Relaxed structures: P2/c ScTaO4(010) on I-42d CuInSe2(101)

3 cells of ScTaO4(010) on 2 of CuInSe2(101), with [10-1] along [11-1]; the film is strained by +3.7% and −1.7% in the plane and −0.3% along its normal. The learned potential PET-MAD placed the film on the substrate, for up to three pairs of terminations. DFT then relaxed up to 6 Å on each side of the interface, with the rest of the substrate held and the rest of the film rigid, and the same atoms of each slab alone.

The interface (20 Cu, 20 In, 96 O, 24 Sc, 40 Se and 24 Ta atoms), relaxed in r2SCAN+rVV10:
224
Lattice="-2.893 6.4874 0 -8.6791 -6.4874 0 0 0 61.44" pbc="T T F"
Se -7.294 -0.687 6.674
Se -1.508 -0.687 6.674
Se -9.864 -3.128 7.842
Se -6.971 3.359 7.842
In -8.242 1.174 8.05
In -2.456 1.174 8.05
In -5.763 -1.331 8.617
In -2.87 5.156 8.617
Se -10.252 0.78 9.577
Se -4.465 0.78 9.577
Cu -8.823 -3.772 9.899
Cu -5.93 2.715 9.899
Se -7.387 -1.92 10.612
Se -4.494 4.567 10.612
Cu -8.661 0.029 11.241
Cu -2.875 0.029 11.241
Se -7.245 1.921 11.768
Se -1.458 1.921 11.768
In -5.786 -2.544 12.563
In -2.893 3.944 12.563
Se -9.951 -0.599 13.21
Se -4.165 -0.599 13.21
In -8.679 -5.142 13.858
In -5.786 1.345 13.858
Se -7.233 -3.12 14.661
Se -4.34 3.367 14.661
Cu -8.679 -1.253 15.152
Cu -2.893 -1.253 15.152
Se -7.407 0.691 15.8
Se -1.621 0.691 15.8
Cu -5.786 -3.852 16.447
Cu -2.893 2.635 16.447
Se -10.126 -1.986 16.938
Se -4.34 -1.986 16.938
In -8.679 -6.451 17.742
In -5.786 0.037 17.742
Se -7.058 -4.506 18.389
Se -4.165 1.981 18.389
In -8.679 -2.562 19.037
In -5.786 3.925 19.037
Se -7.233 -0.54 19.84
Se -1.446 -0.54 19.84
Cu -8.679 1.327 20.331
Cu -2.893 1.327 20.331
Se -4.514 -3.216 20.979
Se -1.621 3.271 20.979
Cu -5.786 -1.272 21.626
Cu -2.893 5.216 21.626
Se -10.126 0.595 22.117
Se -4.34 0.595 22.117
In -8.679 -3.87 22.921
In -5.786 2.617 22.921
Se -7.058 -1.926 23.568
Se -4.165 4.561 23.568
In -8.679 0.018 24.215
In -2.893 0.018 24.215
Se -7.233 2.041 25.019
Se -1.446 2.041 25.019
Cu -5.786 -2.58 25.51
Cu -2.893 3.907 25.51
Se -10.3 -0.636 26.157
Se -4.514 -0.636 26.157
Cu -8.639 -5.158 26.759
Cu -5.803 1.29 26.809
Se -4.394 3.192 27.239
Se -7.201 -3.326 27.324
In -2.98 -1.354 28.149
In -8.614 -1.269 28.066
Se -1.363 0.63 28.591
Se -7.058 0.701 28.784
In -2.84 2.664 29.253
In -5.873 -3.921 29.522
Se -10.136 -1.8 30.123
Cu -8.474 -6.3 30.217
Se -4.37 -1.914 30.348
Cu -5.345 0.227 30.331
Se -4.236 2.066 31.281
Se -7.446 -4.627 31.422
Cu -9.255 -3.223 31.72
Cu -5.736 3.767 32.065
O -3.349 -1.334 33.452
O -0.659 0.045 33.495
O -1.435 3.098 33.483
O -7.379 -2.048 33.557
O -8.163 0.823 33.566
O -5.592 2.357 33.684
Sc -10.2 0.528 33.865
Sc -3.466 2.609 33.884
Sc -5.383 -1.692 33.959
Ta -8.739 -2.717 34.636
Ta -1.983 -0.615 34.589
Ta -6.904 1.528 34.702
O -7.708 -4.406 35.042
O -9.848 -1.105 35.021
O -5.751 -0.097 35.042
O -3.108 1.007 35.001
O -3.82 4.222 35.018
O -5.092 -3.286 35.072
O -7.489 -2.231 36.3
O -3.364 -1.173 36.251
O -0.734 -0.085 36.264
O -8.187 1.023 36.33
O -1.425 3.179 36.258
O -5.535 2.054 36.35
Ta -2.514 4.788 36.634
Ta -6.393 -3.849 36.677
Ta -4.432 0.449 36.659
Sc -7.827 -0.611 37.545
Sc -1.076 1.547 37.505
Sc -5.886 3.712 37.512
O -7.654 -4.663 37.823
O -5.124 -3.054 37.825
O -9.942 -0.887 37.805
O -5.7 -0.355 37.813
O -3.168 1.263 37.809
O -3.769 3.984 37.802
O -7.53 -1.971 39.164
O -3.294 -1.422 39.163
O -0.78 0.191 39.164
O -8.115 0.741 39.163
O -5.602 2.354 39.164
O -1.365 2.903 39.163
Sc -5.412 -1.698 39.447
Sc -10.234 0.465 39.447
Sc -3.484 2.627 39.447
Ta -8.787 -2.777 40.337
Ta -2.037 -0.615 40.337
Ta -6.859 1.548 40.337
O -7.681 -4.401 40.697
O -5.067 -3.316 40.701
O -9.889 -1.153 40.701
O -5.753 -0.076 40.697
O -3.138 1.009 40.701
O -3.824 4.249 40.697
O -7.479 -2.235 41.932
O -3.345 -1.16 41.932
O -0.728 -0.072 41.932
O -8.167 1.002 41.932
O -5.55 2.09 41.932
O -1.417 3.165 41.932
Ta -6.377 -3.86 42.293
Ta -4.449 0.465 42.293
Ta -2.52 4.79 42.293
Sc -7.826 -0.616 43.184
Sc -1.075 1.547 43.184
Sc -5.897 3.709 43.184
O -7.633 -4.669 43.465
O -5.12 -3.051 43.466
O -9.942 -0.889 43.466
O -5.704 -0.344 43.465
O -3.192 1.274 43.466
O -3.775 3.981 43.465
O -7.53 -1.971 44.823
O -3.294 -1.422 44.823
O -0.78 0.191 44.823
O -8.115 0.741 44.823
O -5.602 2.354 44.823
O -1.365 2.903 44.823
Sc -5.412 -1.698 45.106
Sc -10.234 0.465 45.106
Sc -3.484 2.627 45.106
Ta -8.787 -2.777 45.996
Ta -2.037 -0.615 45.996
Ta -6.859 1.548 45.996
O -7.681 -4.401 46.356
O -5.067 -3.316 46.36
O -9.889 -1.153 46.36
O -5.753 -0.076 46.356
O -3.138 1.009 46.36
O -3.824 4.249 46.356
O -7.479 -2.235 47.591
O -3.345 -1.16 47.591
O -0.728 -0.072 47.591
O -8.167 1.002 47.591
O -5.55 2.09 47.591
O -1.417 3.165 47.591
Ta -6.377 -3.86 47.952
Ta -4.449 0.465 47.952
Ta -2.52 4.79 47.952
Sc -7.826 -0.616 48.843
Sc -1.075 1.547 48.843
Sc -5.897 3.709 48.843
O -7.633 -4.669 49.124
O -5.12 -3.051 49.125
O -9.942 -0.889 49.125
O -5.704 -0.344 49.124
O -3.192 1.274 49.125
O -3.775 3.981 49.124
O -7.523 -1.978 50.462
O -3.305 -1.417 50.462
O -0.772 0.185 50.462
O -8.126 0.745 50.462
O -5.594 2.347 50.462
O -1.376 2.908 50.462
Sc -5.412 -1.698 50.781
Sc -10.233 0.465 50.781
Sc -3.483 2.627 50.781
Ta -8.789 -2.776 51.61
Ta -2.038 -0.614 51.61
Ta -6.86 1.549 51.61
O -7.715 -4.395 52.015
O -5.042 -3.326 52.015
O -9.864 -1.163 52.015
O -5.786 -0.07 52.015
O -3.113 0.999 52.015
O -3.858 4.255 52.015
O -7.435 -2.22 53.218
O -3.403 -1.178 53.221
O -0.684 -0.057 53.218
O -8.225 0.984 53.221
O -5.506 2.105 53.218
O -1.475 3.147 53.221
Ta -6.385 -3.864 53.695
Ta -4.456 0.461 53.695
Ta -2.527 4.786 53.695
Sc -7.834 -0.619 54.271
Sc -1.083 1.543 54.271
Sc -5.905 3.706 54.271
O -7.775 -4.491 54.773
O -4.996 -3.227 54.772
O -9.818 -1.065 54.772
O -5.846 -0.166 54.773
O -3.067 1.097 54.772
O -3.917 4.159 54.773

The strained slab of P2/c ScTaO4(010) alone (96 O, 24 Sc and 24 Ta atoms), relaxed in r2SCAN+rVV10:
144
Lattice="-2.893 6.4874 0 -8.6791 -6.4874 0 0 0 34.56" pbc="T T F"
O -7.414 -2.159 6.651
O -3.436 -1.26 6.652
O -0.664 0.004 6.651
O -8.258 0.902 6.652
O -5.486 2.166 6.651
O -1.508 3.065 6.652
Sc -5.426 -1.71 7.14
Sc -10.247 0.452 7.14
Sc -3.497 2.615 7.14
Ta -8.8 -2.791 7.73
Ta -2.05 -0.629 7.73
Ta -6.872 1.534 7.73
O -7.747 -4.437 8.2
O -5.032 -3.308 8.2
O -9.854 -1.146 8.2
O -5.819 -0.112 8.2
O -3.103 1.017 8.2
O -3.89 4.213 8.2
O -7.465 -2.257 9.413
O -3.386 -1.163 9.412
O -0.714 -0.094 9.413
O -8.208 0.999 9.412
O -5.536 2.068 9.413
O -1.457 3.161 9.412
Ta -6.389 -3.873 9.81
Ta -4.461 0.452 9.81
Ta -2.532 4.777 9.81
Sc -7.836 -0.629 10.646
Sc -1.085 1.534 10.646
Sc -5.907 3.696 10.646
O -7.654 -4.676 10.958
O -5.126 -3.069 10.959
O -9.947 -0.907 10.959
O -5.725 -0.352 10.958
O -3.197 1.256 10.959
O -3.796 3.973 10.958
O -7.544 -1.985 12.299
O -3.307 -1.435 12.298
O -0.793 0.178 12.299
O -8.129 0.728 12.298
O -5.615 2.34 12.299
O -1.378 2.89 12.298
Sc -5.426 -1.711 12.582
Sc -10.247 0.452 12.582
Sc -3.497 2.614 12.582
Ta -8.801 -2.79 13.472
Ta -2.05 -0.628 13.472
Ta -6.872 1.535 13.472
O -7.695 -4.414 13.832
O -5.08 -3.329 13.836
O -9.902 -1.166 13.836
O -5.766 -0.089 13.832
O -3.152 0.996 13.836
O -3.837 4.235 13.832
O -7.492 -2.248 15.067
O -3.359 -1.173 15.067
O -0.742 -0.085 15.067
O -8.181 0.989 15.067
O -5.563 2.077 15.067
O -1.43 3.152 15.067
Ta -6.391 -3.873 15.428
Ta -4.462 0.452 15.428
Ta -2.533 4.777 15.428
Sc -7.839 -0.629 16.319
Sc -1.089 1.534 16.319
Sc -5.91 3.696 16.319
O -7.646 -4.683 16.6
O -5.134 -3.064 16.601
O -9.955 -0.902 16.601
O -5.717 -0.358 16.6
O -3.205 1.26 16.601
O -3.789 3.967 16.6
O -7.544 -1.985 17.958
O -3.307 -1.435 17.958
O -0.793 0.178 17.958
O -8.129 0.728 17.958
O -5.615 2.34 17.958
O -1.378 2.89 17.958
Sc -5.426 -1.711 18.241
Sc -10.247 0.452 18.241
Sc -3.497 2.614 18.241
Ta -8.801 -2.79 19.131
Ta -2.05 -0.628 19.131
Ta -6.872 1.535 19.131
O -7.695 -4.414 19.491
O -5.08 -3.329 19.495
O -9.902 -1.166 19.495
O -5.766 -0.089 19.491
O -3.152 0.996 19.495
O -3.837 4.235 19.491
O -7.492 -2.248 20.726
O -3.359 -1.173 20.726
O -0.742 -0.085 20.726
O -8.181 0.989 20.726
O -5.563 2.077 20.726
O -1.43 3.152 20.726
Ta -6.391 -3.873 21.087
Ta -4.462 0.452 21.087
Ta -2.533 4.777 21.087
Sc -7.839 -0.629 21.978
Sc -1.089 1.534 21.978
Sc -5.91 3.696 21.978
O -7.646 -4.683 22.259
O -5.134 -3.064 22.26
O -9.955 -0.902 22.26
O -5.717 -0.358 22.259
O -3.205 1.26 22.26
O -3.789 3.967 22.259
O -7.536 -1.991 23.597
O -3.318 -1.43 23.597
O -0.786 0.172 23.597
O -8.14 0.732 23.597
O -5.607 2.334 23.597
O -1.389 2.894 23.597
Sc -5.425 -1.711 23.916
Sc -10.247 0.451 23.916
Sc -3.496 2.614 23.916
Ta -8.802 -2.789 24.745
Ta -2.052 -0.627 24.745
Ta -6.873 1.536 24.745
O -7.728 -4.409 25.15
O -5.055 -3.339 25.15
O -9.877 -1.176 25.15
O -5.8 -0.084 25.15
O -3.127 0.986 25.15
O -3.871 4.241 25.15
O -7.448 -2.233 26.353
O -3.417 -1.191 26.356
O -0.698 -0.07 26.353
O -8.238 0.971 26.356
O -5.519 2.092 26.353
O -1.488 3.134 26.356
Ta -6.398 -3.877 26.83
Ta -4.469 0.448 26.83
Ta -2.541 4.773 26.83
Sc -7.847 -0.632 27.406
Sc -1.097 1.53 27.406
Sc -5.918 3.693 27.406
O -7.788 -4.504 27.908
O -5.009 -3.241 27.907
O -9.831 -1.078 27.907
O -5.859 -0.179 27.908
O -3.081 1.084 27.907
O -3.931 4.146 27.908

The interface (20 Cu, 20 In, 96 O, 24 Sc, 40 Se and 24 Ta atoms), relaxed in r2SCAN+rVV10:
224
Lattice="-2.893 6.4874 0 -8.6791 -6.4874 0 0 0 61.44" pbc="T T F"
Se -7.071 -4.429 6.686
Se -4.178 2.059 6.686
Cu -8.678 -5.808 7.46
Cu -5.785 0.68 7.46
Cu -8.384 -3.112 8.054
Cu -5.491 3.376 8.054
Se -7.375 -0.758 8.233
Se -1.589 -0.758 8.233
In -8.797 1.386 8.878
In -3.01 1.387 8.878
Se -10.034 -3.203 9.692
Se -7.141 3.284 9.692
In -5.808 -1.179 10.282
In -2.915 5.309 10.282
Se -10.117 0.802 11.084
Se -4.331 0.802 11.084
Cu -8.679 -3.834 11.576
Cu -5.786 2.654 11.576
Se -7.407 -1.889 12.223
Se -4.514 4.598 12.223
Cu -8.679 0.055 12.871
Cu -2.893 0.055 12.871
Se -7.233 1.921 13.361
Se -1.446 1.921 13.361
In -5.786 -2.544 14.165
In -2.893 3.944 14.165
Se -9.951 -0.599 14.813
Se -4.165 -0.599 14.813
In -8.679 -5.142 15.46
In -5.786 1.345 15.46
Se -7.233 -3.12 16.264
Se -4.34 3.367 16.264
Cu -8.679 -1.253 16.755
Cu -2.893 -1.253 16.755
Se -7.407 0.691 17.402
Se -1.621 0.691 17.402
Cu -5.786 -3.852 18.049
Cu -2.893 2.635 18.049
Se -10.126 -1.986 18.54
Se -4.34 -1.986 18.54
In -8.679 -6.451 19.344
In -5.786 0.037 19.344
Se -7.058 -4.506 19.991
Se -4.165 1.981 19.991
In -8.679 -2.562 20.639
In -5.786 3.925 20.639
Se -7.233 -0.54 21.442
Se -1.446 -0.54 21.442
Cu -8.679 1.327 21.933
Cu -2.893 1.327 21.933
Se -4.514 -3.216 22.581
Se -1.621 3.271 22.581
Cu -5.786 -1.272 23.228
Cu -2.893 5.216 23.228
Se -10.126 0.595 23.719
Se -4.34 0.595 23.719
In -8.679 -3.87 24.523
In -5.786 2.617 24.523
Se -7.058 -1.926 25.17
Se -4.165 4.561 25.17
In -8.679 0.018 25.818
In -2.893 0.018 25.818
Se -7.217 2.018 26.616
Se -1.445 2.028 26.637
Cu -5.78 -2.61 27.113
Cu -2.872 3.931 27.133
Se -10.295 -0.588 27.733
Se -4.498 -0.669 27.765
Cu -5.925 1.172 28.468
Cu -8.838 -5.221 28.566
Se -4.419 3.082 28.788
Se -7.255 -3.404 28.87
In -8.401 -1.136 29.496
In -2.906 -1.388 29.745
In -2.297 2.682 30.139
Se -7.032 0.763 30.535
Se -1.22 0.426 30.595
In -5.92 -3.885 31.083
Se -10.021 -1.808 31.331
Se -4.627 -1.746 31.578
O -6.306 -3.924 33.234
O -9.014 -5.055 33.524
O -7.049 -0.768 33.53
O -4.322 0.646 33.537
O -5.031 3.577 33.52
O -2.454 5.073 33.739
Sc -9.044 -1.187 33.929
Sc -6.977 3.251 33.912
Sc -2.34 0.987 33.97
Ta -7.634 -4.444 34.567
Ta -5.692 -0.066 34.59
Ta -3.761 4.257 34.711
O -8.659 -2.776 35.028
O -4.61 -1.718 35.046
O -9.429 0.442 35.019
O -6.762 1.577 34.993
O -1.98 -0.583 35.09
O -2.649 2.604 35.052
O -6.278 -3.841 36.187
O -8.907 -4.956 36.253
O -7.006 -0.591 36.272
O -4.376 0.465 36.29
O -5.111 3.714 36.305
O -2.433 4.747 36.371
Ta -8.095 1.022 36.623
Ta -10.006 -3.343 36.666
Ta -3.297 -1.135 36.683
Sc -6.648 -2.237 37.491
Sc -11.459 -0.075 37.525
Sc -4.728 2.086 37.525
O -8.745 -2.523 37.811
O -4.557 -1.96 37.824
O -2.013 -0.357 37.827
O -9.346 0.216 37.792
O -6.841 1.825 37.792
O -2.591 2.338 37.81
O -8.868 -5.207 39.158
O -6.354 -3.594 39.159
O -6.939 -0.882 39.158
O -4.426 0.731 39.159
O -5.01 3.443 39.158
O -2.497 5.056 39.159
Sc -9.058 -1.158 39.442
Sc -2.307 1.004 39.442
Sc -7.129 3.167 39.442
Ta -7.611 -4.4 40.332
Ta -5.682 -0.075 40.332
Ta -3.754 4.25 40.332
O -8.712 -2.776 40.696
O -4.576 -1.699 40.692
O -1.962 -0.613 40.696
O -9.398 0.463 40.692
O -6.784 1.549 40.696
O -2.648 2.626 40.692
O -8.92 -4.945 41.927
O -6.302 -3.858 41.926
O -6.991 -0.62 41.927
O -4.374 0.467 41.926
O -5.062 3.704 41.927
O -2.445 4.792 41.926
Ta -10.023 -3.32 42.288
Ta -3.272 -1.158 42.288
Ta -8.094 1.005 42.288
Sc -6.649 -2.238 43.179
Sc -11.471 -0.076 43.179
Sc -4.721 2.087 43.179
O -8.765 -2.512 43.461
O -4.528 -1.967 43.46
O -2.015 -0.349 43.461
O -9.349 0.195 43.46
O -6.837 1.813 43.461
O -2.599 2.358 43.46
O -8.868 -5.207 44.817
O -6.354 -3.594 44.818
O -6.939 -0.882 44.817
O -4.426 0.731 44.818
O -5.01 3.443 44.817
O -2.497 5.056 44.818
Sc -9.058 -1.158 45.101
Sc -2.307 1.004 45.101
Sc -7.129 3.167 45.101
Ta -7.611 -4.4 45.991
Ta -5.682 -0.075 45.991
Ta -3.754 4.25 45.991
O -8.712 -2.776 46.355
O -4.576 -1.699 46.351
O -1.962 -0.613 46.355
O -9.398 0.463 46.351
O -6.784 1.549 46.355
O -2.648 2.626 46.351
O -8.92 -4.945 47.586
O -6.302 -3.858 47.586
O -6.991 -0.62 47.586
O -4.374 0.467 47.586
O -5.062 3.704 47.586
O -2.445 4.792 47.586
Ta -10.023 -3.32 47.947
Ta -3.272 -1.158 47.947
Ta -8.094 1.005 47.947
Sc -6.649 -2.238 48.838
Sc -11.471 -0.076 48.838
Sc -4.721 2.087 48.838
O -8.765 -2.512 49.12
O -4.528 -1.967 49.119
O -2.015 -0.349 49.12
O -9.349 0.195 49.119
O -6.837 1.813 49.12
O -2.599 2.358 49.119
O -8.879 -5.203 50.457
O -6.346 -3.6 50.457
O -6.95 -0.878 50.457
O -4.418 0.725 50.457
O -5.021 3.447 50.457
O -2.489 5.049 50.457
Sc -9.057 -1.158 50.775
Sc -2.307 1.004 50.775
Sc -7.128 3.167 50.775
Ta -7.612 -4.399 51.605
Ta -5.684 -0.074 51.605
Ta -3.755 4.251 51.605
O -8.687 -2.786 52.009
O -4.61 -1.693 52.009
O -1.937 -0.624 52.009
O -9.432 0.469 52.009
O -6.759 1.539 52.009
O -2.681 2.632 52.009
O -8.977 -4.963 53.216
O -6.258 -3.842 53.213
O -7.049 -0.638 53.216
O -4.33 0.483 53.213
O -5.12 3.687 53.216
O -2.401 4.807 53.213
Ta -10.03 -3.324 53.69
Ta -3.28 -1.162 53.69
Ta -8.101 1.001 53.69
Sc -6.657 -2.242 54.265
Sc -11.479 -0.079 54.265
Sc -4.729 2.083 54.265
O -8.642 -2.688 54.766
O -4.67 -1.789 54.768
O -1.891 -0.525 54.766
O -9.492 0.373 54.768
O -6.713 1.637 54.766
O -2.741 2.536 54.768
